Relaxed surfaces of MgGa2Se4 (I-42m)

Miller indices refer to the conventional cell with roughly a = 5.5 Å, c = 11.2 Å. A slab's termination, or an adsorbate's site, needn't be the most stable one. Unless it was free, the lattice is the bulk crystal's, which may come from another functional.

A (101) slab (6 Ga, 3 Mg and 12 Se atoms), relaxed in r2SCAN+rVV10:
21
Lattice="5.4111 0 0 -2.7056 6.3524 0 0 0 28.0075" pbc="T T F"
Se -0.993 3.534 6.962
Se 1.16 6.147 8.217
Ga -0.309 1.826 8.275
Mg 2.763 4.188 8.74
Se 1.399 2.262 9.843
Ga 2.701 0.272 10.308
Se -1.305 4.717 10.919
Se 4.194 1.085 12.027
Ga 2.71 5.48 12.741
Se 1.197 3.669 13.279
Mg 2.705 1.743 14.004
Se -1.509 6.17 14.729
Ga 0.004 4.359 15.266
Se 4.194 2.401 15.98
Se 1.4 5.122 17.088
Ga 2.701 3.214 17.699
Se 1.399 1.224 18.164
Mg 0.058 5.651 19.268
Ga -0.309 1.66 19.733
Se -1.545 3.692 19.79
Se 1.712 6.305 21.046

A (101) slab (10 Ga, 5 Mg and 20 Se atoms), relaxed in r2SCAN+rVV10 with the first 13 atoms held:
35
Lattice="5.4111 0 0 -2.7056 6.3524 0 0 0 37.7991" pbc="T T F"
Se -1.486 6.18 14.745
Ga 0 4.343 15.228
Se 4.191 2.392 15.952
Se 1.486 5.141 16.952
Ga 2.706 3.191 17.676
Se 1.22 1.353 18.159
Mg 0 5.791 18.9
Se -1.486 3.876 19.64
Ga 0 2.038 20.124
Se 4.191 0.088 20.848
Se 1.486 2.837 21.847
Ga 2.706 0.886 22.571
Se -1.486 5.401 23.055
Se -0.986 3.546 6.955
Se 1.17 6.154 8.204
Ga -0.3 1.834 8.261
Mg 2.775 4.201 8.737
Se 1.411 2.269 9.826
Ga 2.712 0.28 10.295
Se -1.301 4.734 10.92
Se 4.207 1.095 12.013
Ga 2.719 5.497 12.75
Se 1.203 3.674 13.24
Mg 2.708 1.752 13.974
Mg 0.002 3.478 23.825
Se 3.908 1.556 24.559
Ga 2.719 6.085 25.049
Se 1.502 4.134 25.787
Se 1.405 0.496 26.879
Ga 0.006 4.949 27.504
Se 4.117 2.96 27.973
Mg 0.069 1.028 29.063
Ga 2.406 3.395 29.538
Se 1.17 5.427 29.595
Se 1.72 1.684 30.844
